Relaxed structures from a DFT study of HfCp(NMe2)3 adsorbed on bare TiN(100)

They can include metastable forms and reference structures, such as a clean host or a free molecule. Learned potentials proposed many of the starting structures, and made any amorphous part.

A slab (C11H23HfN55Ti52), relaxed in r2SCAN+rVV10 with the first 52 atoms held:
142
Lattice="10.77 0 0 0 10.77 0 0 0 30" pbc="T T F"
N 0 0 5
Ti 2.071 0.414 5
N 4.142 0.828 5
Ti 6.213 1.243 5
N 8.285 1.657 5
Ti 10.356 2.071 5
N 1.657 2.485 5
Ti 3.728 2.9 5
N 5.799 3.314 5
Ti 7.87 3.728 5
N 9.941 4.142 5
Ti 1.243 4.557 5
N 3.314 4.971 5
Ti 5.385 5.385 5
N 7.456 5.799 5
Ti 9.527 6.213 5
N 0.828 6.628 5
Ti 2.9 7.042 5
N 4.971 7.456 5
Ti 7.042 7.87 5
N 9.113 8.285 5
Ti 0.414 8.699 5
N 2.485 9.113 5
Ti 4.557 9.527 5
N 6.628 9.941 5
Ti 8.699 10.356 5
Ti 0 0 7.112
N 2.071 0.414 7.112
Ti 4.142 0.828 7.112
N 6.213 1.243 7.112
Ti 8.285 1.657 7.112
N 10.356 2.071 7.112
Ti 1.657 2.485 7.112
N 3.728 2.9 7.112
Ti 5.799 3.314 7.112
N 7.87 3.728 7.112
Ti 9.941 4.142 7.112
N 1.243 4.557 7.112
Ti 3.314 4.971 7.112
N 5.385 5.385 7.112
Ti 7.456 5.799 7.112
N 9.527 6.213 7.112
Ti 0.828 6.628 7.112
N 2.9 7.042 7.112
Ti 4.971 7.456 7.112
N 7.042 7.87 7.112
Ti 9.113 8.285 7.112
N 0.414 8.699 7.112
Ti 2.485 9.113 7.112
N 4.557 9.527 7.112
Ti 6.628 9.941 7.112
N 8.699 10.356 7.112
N -0.001 0.002 9.229
Ti 2.07 0.408 9.213
N 4.144 0.831 9.224
Ti 6.215 1.278 9.211
Ti 10.338 2.095 9.213
N 1.66 2.486 9.227
Ti 3.756 2.904 9.224
Ti 1.211 4.551 9.226
N 3.314 4.969 9.233
Ti 5.417 5.364 9.239
Ti 9.51 6.182 9.244
N 0.824 6.621 9.233
Ti 2.905 7.041 9.218
N 4.973 7.449 9.227
Ti 7.048 7.842 9.218
N 9.115 8.279 9.227
Ti 0.417 8.688 9.215
N 2.484 9.109 9.232
Ti 4.552 9.529 9.213
N 6.629 9.942 9.226
Ti 8.701 10.361 9.218
N 8.28 1.671 9.259
N 5.808 3.321 9.262
N 9.931 4.14 9.265
N 7.458 5.798 9.254
Ti 7.867 3.754 9.39
Ti 4.142 0.812 11.209
Ti 1.665 2.473 11.204
Ti 3.307 4.969 11.211
Ti 0.837 6.628 11.216
Ti 4.946 7.467 11.213
Ti 9.128 8.311 11.214
Ti 2.481 9.111 11.224
Ti 6.623 9.939 11.197
Ti 0.01 10.765 11.21
N 6.213 1.224 11.306
Ti 8.292 1.61 11.255
N 10.365 2.05 11.308
N 3.716 2.882 11.347
N 7.034 7.905 11.298
N 2.07 0.407 11.377
Ti 5.778 3.295 11.388
Ti 9.968 4.121 11.394
N 1.258 4.546 11.354
N 5.362 5.397 11.368
Ti 7.444 5.865 11.363
N 9.544 6.234 11.366
N 2.896 7.039 11.386
N 0.42 8.698 11.382
N 4.556 9.528 11.382
N 8.698 10.361 11.397
N 7.867 3.74 11.689
H 5.926 7.781 13.503
H 8.159 8.21 13.501
H 4.908 1.143 13.592
H 0.764 2.403 13.611
N 5.771 3.089 13.646
N 7.376 6.257 13.62
N 10.031 3.912 13.658
H 4.335 4.651 13.659
H 0.039 5.886 13.693
H 6.661 1.169 13.798
H 9.889 1.798 13.802
H 5.262 6.16 13.822
H 9.381 6.944 13.784
H 3.676 3.04 13.886
H 1.23 4.619 13.914
Hf 7.773 4.164 13.957
C 6.09 6.826 14.033
C 8.37 7.257 14.02
C 5.741 1.69 14.071
C 10.558 2.615 14.083
C 4.523 3.689 14.139
C 0.205 4.917 14.165
H 5.585 1.577 15.149
H 6.086 7.071 15.102
H 8.305 7.481 15.091
H 10.731 2.562 15.164
H 4.509 3.854 15.223
H 0.153 5.065 15.25
H 8.218 1.811 16.151
C 8.01 2.871 16.195
C 6.736 3.474 16.311
C 8.961 3.91 16.316
H 5.797 2.956 16.352
H 10.026 3.785 16.364
C 6.897 4.859 16.411
C 8.288 5.132 16.415
H 6.098 5.574 16.521
H 8.756 6.096 16.531

A slab (C11H23HfN55Ti52), relaxed in r2SCAN+rVV10 with the first 52 atoms held:
142
Lattice="10.77 0 0 0 10.77 0 0 0 30" pbc="T T F"
N 0 0 5
Ti 2.071 0.414 5
N 4.142 0.828 5
Ti 6.213 1.243 5
N 8.285 1.657 5
Ti 10.356 2.071 5
N 1.657 2.485 5
Ti 3.728 2.9 5
N 5.799 3.314 5
Ti 7.87 3.728 5
N 9.941 4.142 5
Ti 1.243 4.557 5
N 3.314 4.971 5
Ti 5.385 5.385 5
N 7.456 5.799 5
Ti 9.527 6.213 5
N 0.828 6.628 5
Ti 2.9 7.042 5
N 4.971 7.456 5
Ti 7.042 7.87 5
N 9.113 8.285 5
Ti 0.414 8.699 5
N 2.485 9.113 5
Ti 4.557 9.527 5
N 6.628 9.941 5
Ti 8.699 10.356 5
Ti 0 0 7.112
N 2.071 0.414 7.112
Ti 4.142 0.828 7.112
N 6.213 1.243 7.112
Ti 8.285 1.657 7.112
N 10.356 2.071 7.112
Ti 1.657 2.485 7.112
N 3.728 2.9 7.112
Ti 5.799 3.314 7.112
N 7.87 3.728 7.112
Ti 9.941 4.142 7.112
N 1.243 4.557 7.112
Ti 3.314 4.971 7.112
N 5.385 5.385 7.112
Ti 7.456 5.799 7.112
N 9.527 6.213 7.112
Ti 0.828 6.628 7.112
N 2.9 7.042 7.112
Ti 4.971 7.456 7.112
N 7.042 7.87 7.112
Ti 9.113 8.285 7.112
N 0.414 8.699 7.112
Ti 2.485 9.113 7.112
N 4.557 9.527 7.112
Ti 6.628 9.941 7.112
N 8.699 10.356 7.112
Ti 2.073 0.419 9.213
N 4.145 0.826 9.225
Ti 6.218 1.214 9.225
N 8.283 1.656 9.233
Ti 10.355 2.065 9.219
N 1.653 2.486 9.232
Ti 3.722 2.901 9.213
N 5.8 3.311 9.227
Ti 7.864 3.759 9.226
N 9.935 4.146 9.234
Ti 1.232 4.553 9.215
N 3.316 4.972 9.229
Ti 5.408 5.403 9.212
Ti 9.496 6.231 9.244
N 0.822 6.626 9.227
Ti 2.905 7.04 9.218
Ti 0.386 8.693 9.218
N 2.486 9.112 9.227
Ti 4.592 9.525 9.212
Ti 8.678 10.324 9.239
N 10.762 10.768 9.227
N 7.454 5.809 9.264
N 4.985 7.461 9.259
N 9.112 8.282 9.254
N 6.634 9.932 9.262
Ti 7.067 7.874 9.39
Ti 0.011 0.024 11.214
Ti 4.126 0.829 11.209
Ti 8.282 1.663 11.21
Ti 1.655 2.489 11.224
Ti 5.786 3.305 11.204
Ti 9.942 4.133 11.217
Ti 3.309 4.961 11.209
Ti 0.855 6.613 11.214
Ti 2.483 9.117 11.198
N 6.196 1.254 11.347
N 5.363 5.376 11.304
Ti 4.924 7.448 11.255
N 0.449 8.706 11.299
N 4.538 9.528 11.308
N 2.072 0.414 11.382
N 10.353 2.075 11.386
N 3.721 2.901 11.377
N 7.86 3.712 11.352
N 1.242 4.551 11.382
Ti 7.436 5.771 11.392
N 9.548 6.197 11.369
N 2.905 7.042 11.397
Ti 9.179 8.296 11.364
Ti 6.608 9.961 11.389
N 8.71 10.378 11.366
N 7.053 7.872 11.688
H 0.753 7.599 13.516
H 0.314 9.829 13.496
H 4.46 0.052 13.61
H 7.957 0.645 13.64
H 5.723 4.188 13.586
N 9.567 8.373 13.621
N 6.408 9.964 13.648
H 9.204 4.944 13.71
N 7.221 5.7 13.654
H 5.106 5.828 13.79
H 10.264 6.373 13.799
H 4.491 9.068 13.806
H 9.459 10.488 13.809
H 6.344 1.287 13.903
H 7.947 3.736 13.902
C 10.57 7.386 14.032
Hf 7.476 7.959 13.956
C 10.129 9.664 14.026
C 7.006 0.445 14.138
C 5.926 5.161 14.068
C 5.011 9.989 14.082
C 8.23 4.762 14.166
H 5.869 4.975 15.146
H 0.016 7.458 15.104
H 10.375 9.677 15.094
H 7.193 0.454 15.218
H 4.906 10.137 15.162
H 8.359 4.806 15.254
H 5.11 7.565 16.146
C 6.176 7.74 16.192
C 7.184 6.757 16.312
C 6.818 8.994 16.312
H 7.027 5.696 16.357
C 8.427 7.39 16.412
C 8.197 8.789 16.414
H 6.33 9.949 16.356
H 9.376 6.891 16.524
H 8.938 9.564 16.531

A slab (C11H23HfN55Ti52), relaxed in r2SCAN+rVV10 with the first 52 atoms held:
142
Lattice="10.77 0 0 0 10.77 0 0 0 30" pbc="T T F"
N 0 0 5
Ti 2.071 0.414 5
N 4.142 0.828 5
Ti 6.213 1.243 5
N 8.285 1.657 5
Ti 10.356 2.071 5
N 1.657 2.485 5
Ti 3.728 2.9 5
N 5.799 3.314 5
Ti 7.87 3.728 5
N 9.941 4.142 5
Ti 1.243 4.557 5
N 3.314 4.971 5
Ti 5.385 5.385 5
N 7.456 5.799 5
Ti 9.527 6.213 5
N 0.828 6.628 5
Ti 2.9 7.042 5
N 4.971 7.456 5
Ti 7.042 7.87 5
N 9.113 8.285 5
Ti 0.414 8.699 5
N 2.485 9.113 5
Ti 4.557 9.527 5
N 6.628 9.941 5
Ti 8.699 10.356 5
Ti 0 0 7.112
N 2.071 0.414 7.112
Ti 4.142 0.828 7.112
N 6.213 1.243 7.112
Ti 8.285 1.657 7.112
N 10.356 2.071 7.112
Ti 1.657 2.485 7.112
N 3.728 2.9 7.112
Ti 5.799 3.314 7.112
N 7.87 3.728 7.112
Ti 9.941 4.142 7.112
N 1.243 4.557 7.112
Ti 3.314 4.971 7.112
N 5.385 5.385 7.112
Ti 7.456 5.799 7.112
N 9.527 6.213 7.112
Ti 0.828 6.628 7.112
N 2.9 7.042 7.112
Ti 4.971 7.456 7.112
N 7.042 7.87 7.112
Ti 9.113 8.285 7.112
N 0.414 8.699 7.112
Ti 2.485 9.113 7.112
N 4.557 9.527 7.112
Ti 6.628 9.941 7.112
N 8.699 10.356 7.112
Ti 2.082 0.411 9.22
N 4.148 0.822 9.234
Ti 6.22 1.216 9.219
N 8.286 1.656 9.227
Ti 10.359 2.067 9.215
N 1.66 2.482 9.234
Ti 3.73 2.901 9.217
N 5.802 3.316 9.231
Ti 7.872 3.737 9.226
N 9.941 4.143 9.23
Ti 1.243 4.552 9.215
N 3.318 4.972 9.225
Ti 5.389 5.414 9.22
N 7.449 5.811 9.245
Ti 9.511 6.221 9.211
N 0.83 6.628 9.229
Ti 2.925 7.048 9.221
N 9.101 8.285 9.246
Ti 0.403 8.696 9.228
N 2.49 9.113 9.237
Ti 8.681 10.343 9.226
N -0.001 10.766 9.236
N 4.972 7.46 9.261
Ti 7.021 7.888 9.346
Ti 4.584 9.509 9.252
N 6.629 9.94 9.261
Ti 0.01 0.003 11.217
Ti 4.135 0.838 11.224
Ti 8.299 1.671 11.217
Ti 1.66 2.48 11.225
Ti 5.802 3.314 11.204
Ti 9.954 4.139 11.214
Ti 3.313 4.951 11.214
Ti 0.831 6.617 11.204
Ti 2.476 9.114 11.226
N 6.221 1.27 11.31
N 5.384 5.369 11.331
Ti 7.461 5.794 11.26
N 9.542 6.202 11.328
N 2.88 7.024 11.316
Ti 9.118 8.284 11.264
N 8.716 10.369 11.337
N 2.071 0.414 11.386
N 10.364 2.07 11.379
N 3.735 2.898 11.384
N 7.877 3.732 11.389
N 1.244 4.552 11.378
Ti 4.949 7.433 11.381
N 0.416 8.691 11.389
N 4.537 9.538 11.383
Ti 6.641 9.976 11.378
N 7.029 7.883 11.568
H 8.311 5.465 13.422
H 9.808 7.736 13.377
H 7.809 1.365 13.514
H 3.531 5.458 13.536
H 5.531 1.339 13.568
H 2.58 7.529 13.623
N 4.67 7.244 13.707
N 6.684 10.345 13.699
H 5.278 5.215 13.787
H 3.522 9.028 13.758
H 4.579 10.621 13.759
H 8.777 10.656 13.763
C 7.851 0.387 14.035
C 5.493 0.362 14.066
C 4.432 5.844 14.055
C 8.264 6.287 14.129
C 9.038 7.478 14.097
C 3.458 7.991 14.09
Hf 6.577 8.214 14.143
H 5.423 0.538 15.141
H 7.885 0.65 15.1
H 4.207 5.711 15.121
H 3.299 8.003 15.17
C 8.857 8.144 15.337
C 7.611 6.229 15.386
H 9.317 9.076 15.629
H 6.95 5.445 15.723
N 5.673 8.807 15.975
C 8.002 7.359 16.13
H 4.635 6.997 16.323
H 6.87 10.52 16.309
C 4.988 7.879 16.848
C 6.212 9.837 16.837
H 7.677 7.598 17.129
H 4.121 8.348 17.341
H 5.414 10.432 17.309
H 5.643 7.522 17.665
H 6.801 9.409 17.67

A slab (C11H23HfN55Ti52), relaxed in rev-vdW-DF2 with the first 52 atoms held:
142
Lattice="10.7851 0 0 0 10.7851 0 0 0 30.042" pbc="T T F"
N 0 0 5.007
Ti 2.074 0.415 5.007
N 4.148 0.829 5.007
Ti 6.222 1.245 5.007
N 8.297 1.659 5.007
Ti 10.37 2.074 5.007
N 1.659 2.489 5.007
Ti 3.733 2.904 5.007
N 5.807 3.319 5.007
Ti 7.881 3.733 5.007
N 9.955 4.148 5.007
Ti 1.245 4.563 5.007
N 3.319 4.978 5.007
Ti 5.393 5.393 5.007
N 7.466 5.807 5.007
Ti 9.54 6.222 5.007
N 0.829 6.637 5.007
Ti 2.904 7.052 5.007
N 4.978 7.466 5.007
Ti 7.052 7.881 5.007
N 9.126 8.297 5.007
Ti 0.415 8.711 5.007
N 2.489 9.126 5.007
Ti 4.563 9.54 5.007
N 6.637 9.955 5.007
Ti 8.711 10.37 5.007
Ti 0 0 7.122
N 2.074 0.415 7.122
Ti 4.148 0.829 7.122
N 6.222 1.245 7.122
Ti 8.297 1.659 7.122
N 10.37 2.074 7.122
Ti 1.659 2.489 7.122
N 3.733 2.904 7.122
Ti 5.807 3.319 7.122
N 7.881 3.733 7.122
Ti 9.955 4.148 7.122
N 1.245 4.563 7.122
Ti 3.319 4.978 7.122
N 5.393 5.393 7.122
Ti 7.466 5.807 7.122
N 9.54 6.222 7.122
Ti 0.829 6.637 7.122
N 2.904 7.052 7.122
Ti 4.978 7.466 7.122
N 7.052 7.881 7.122
Ti 9.126 8.297 7.122
N 0.415 8.711 7.122
Ti 2.489 9.126 7.122
N 4.563 9.54 7.122
Ti 6.637 9.955 7.122
N 8.711 10.37 7.122
N -0.001 0.003 9.242
Ti 2.073 0.409 9.221
N 4.151 0.832 9.237
Ti 6.224 1.28 9.224
Ti 10.353 2.098 9.224
N 1.663 2.49 9.239
Ti 3.762 2.908 9.235
Ti 1.213 4.557 9.235
N 3.32 4.976 9.245
N 0.825 6.631 9.246
Ti 2.909 7.051 9.226
N 4.979 7.459 9.239
Ti 7.058 7.853 9.227
N 9.128 8.291 9.238
Ti 0.418 8.702 9.224
N 2.488 9.122 9.245
Ti 4.558 9.542 9.221
N 6.638 9.956 9.238
Ti 8.712 10.377 9.226
N 8.292 1.673 9.271
N 5.817 3.325 9.274
N 9.945 4.146 9.276
Ti 5.425 5.371 9.252
N 7.469 5.806 9.266
Ti 9.523 6.19 9.257
Ti 7.878 3.759 9.392
Ti 4.147 0.814 11.223
Ti 1.668 2.476 11.217
Ti 3.312 4.976 11.224
Ti 0.838 6.638 11.231
Ti 4.954 7.478 11.226
Ti 9.14 8.323 11.227
Ti 2.485 9.124 11.238
Ti 6.632 9.953 11.211
Ti 0.01 10.781 11.224
N 6.222 1.226 11.324
Ti 8.305 1.614 11.27
N 10.379 2.053 11.324
N 7.044 7.915 11.316
N 2.073 0.408 11.391
N 3.723 2.887 11.364
Ti 5.791 3.299 11.404
Ti 9.98 4.129 11.406
N 1.26 4.553 11.367
N 5.37 5.404 11.386
Ti 7.455 5.874 11.379
N 9.557 6.244 11.386
N 2.9 7.049 11.398
N 0.42 8.711 11.395
N 4.563 9.541 11.395
N 8.711 10.375 11.409
N 7.881 3.744 11.701
H 5.916 7.804 13.524
H 8.144 8.248 13.531
H 4.95 1.113 13.631
H 0.796 2.411 13.618
N 7.378 6.277 13.648
N 5.798 3.078 13.679
N 10.057 3.912 13.683
H 4.35 4.644 13.711
H 0.011 5.913 13.748
H 6.718 1.159 13.818
H 9.927 1.787 13.812
H 5.252 6.165 13.822
H 9.387 6.985 13.809
H 3.69 3.012 13.892
H 1.245 4.654 13.891
Hf 7.794 4.176 13.989
C 5.788 1.673 14.104
C 10.596 2.613 14.098
C 6.081 6.838 14.052
C 8.367 7.289 14.05
C 4.537 3.664 14.173
C 0.216 4.926 14.187
H 6.06 7.078 15.131
H 8.304 7.51 15.131
H 5.646 1.558 15.193
H 10.779 2.554 15.186
H 4.507 3.8 15.269
H 0.202 5.041 15.286
H 8.23 1.809 16.192
C 8.034 2.878 16.234
C 6.763 3.499 16.349
H 5.812 2.987 16.401
H 10.072 3.768 16.403
C 9.001 3.909 16.35
C 6.942 4.888 16.447
C 8.342 5.144 16.445
H 6.148 5.619 16.564
H 8.826 6.11 16.558

A slab (C11H23HfN55Ti52), relaxed in vdW-DF2 with the first 52 atoms held:
142
Lattice="11.0371 0 0 0 11.0371 0 0 0 30.744" pbc="T T F"
N 0 0 5.124
Ti 2.122 0.424 5.124
N 4.245 0.849 5.124
Ti 6.367 1.274 5.124
N 8.491 1.698 5.124
Ti 10.613 2.122 5.124
N 1.698 2.547 5.124
Ti 3.821 2.972 5.124
N 5.943 3.396 5.124
Ti 8.065 3.821 5.124
N 10.188 4.245 5.124
Ti 1.274 4.67 5.124
N 3.396 5.094 5.124
Ti 5.519 5.519 5.124
N 7.641 5.943 5.124
Ti 9.763 6.367 5.124
N 0.849 6.792 5.124
Ti 2.972 7.217 5.124
N 5.094 7.641 5.124
Ti 7.217 8.065 5.124
N 9.339 8.491 5.124
Ti 0.424 8.915 5.124
N 2.547 9.339 5.124
Ti 4.67 9.763 5.124
N 6.792 10.188 5.124
Ti 8.915 10.613 5.124
Ti 0 0 7.288
N 2.122 0.424 7.288
Ti 4.245 0.849 7.288
N 6.367 1.274 7.288
Ti 8.491 1.698 7.288
N 10.613 2.122 7.288
Ti 1.698 2.547 7.288
N 3.821 2.972 7.288
Ti 5.943 3.396 7.288
N 8.065 3.821 7.288
Ti 10.188 4.245 7.288
N 1.274 4.67 7.288
Ti 3.396 5.094 7.288
N 5.519 5.519 7.288
Ti 7.641 5.943 7.288
N 9.763 6.367 7.288
Ti 0.849 6.792 7.288
N 2.972 7.217 7.288
Ti 5.094 7.641 7.288
N 7.217 8.065 7.288
Ti 9.339 8.491 7.288
N 0.424 8.915 7.288
Ti 2.547 9.339 7.288
N 4.67 9.763 7.288
Ti 6.792 10.188 7.288
N 8.915 10.613 7.288
Ti 2.121 0.419 9.431
Ti 6.366 1.321 9.446
Ti 10.593 2.158 9.448
Ti 2.976 7.216 9.438
Ti 0.429 8.903 9.434
Ti 4.661 9.768 9.43
Ti 8.917 10.621 9.435
N 0 0.004 9.466
N 4.247 0.853 9.465
N 8.485 1.712 9.485
N 1.702 2.55 9.471
Ti 3.855 2.979 9.459
N 5.954 3.402 9.505
N 10.177 4.242 9.503
Ti 1.235 4.664 9.459
N 3.398 5.093 9.479
Ti 5.56 5.486 9.487
N 7.644 5.941 9.484
Ti 9.742 6.324 9.488
N 0.843 6.784 9.475
N 5.094 7.634 9.464
Ti 7.223 8.03 9.452
N 9.342 8.486 9.466
N 2.545 9.335 9.468
N 6.792 10.189 9.461
Ti 8.061 3.851 9.64
Ti 0.022 0.007 11.489
Ti 4.235 0.821 11.49
Ti 8.502 1.614 11.514
Ti 1.726 2.538 11.489
Ti 3.386 5.102 11.498
Ti 0.849 6.795 11.502
Ti 5.05 7.659 11.491
Ti 9.368 8.54 11.491
Ti 2.536 9.336 11.504
Ti 6.781 10.173 11.474
N 2.124 0.417 11.642
N 6.367 1.249 11.593
N 10.625 2.097 11.605
N 3.811 2.954 11.644
N 1.288 4.662 11.642
N 5.49 5.537 11.649
Ti 7.622 6.076 11.625
N 9.778 6.402 11.649
N 2.965 7.218 11.649
N 7.206 8.115 11.597
N 0.431 8.918 11.644
N 4.663 9.765 11.643
Ti 5.914 3.346 11.692
Ti 10.235 4.194 11.698
N 8.918 10.616 11.656
N 8.061 3.836 11.911
H 6.032 7.917 14.006
N 6.102 3.072 14.112
N 10.168 3.973 14.064
Hf 7.957 4.324 14.146
N 7.527 6.401 14.052
H 5.605 0.978 14.182
H 7.332 1.313 14.228
H 9.758 1.874 14.245
H 0.434 2.27 14.227
H 0.045 5.902 14.198
H 5.395 6.266 14.165
H 9.549 7.07 14.243
H 8.344 8.365 14.174
H 3.99 2.851 14.304
H 1.15 4.552 14.431
H 4.558 4.512 14.48
C 6.197 6.932 14.47
C 6.358 1.678 14.571
C 10.491 2.614 14.587
C 0.137 4.914 14.648
C 8.553 7.358 14.563
C 4.796 3.473 14.712
H 6.157 7.063 15.554
H 6.336 1.616 15.666
H 10.507 2.599 15.68
H 0.022 5.018 15.729
H 8.528 7.403 15.657
H 4.794 3.35 15.8
H 7.832 2.785 16.572
C 8.016 3.855 16.631
H 5.913 4.705 16.729
C 6.961 4.813 16.948
C 9.202 4.362 17.302
H 10.15 3.851 17.365
C 7.52 5.867 17.668
C 8.906 5.586 17.889
H 6.992 6.742 18.021
H 9.598 6.217 18.429
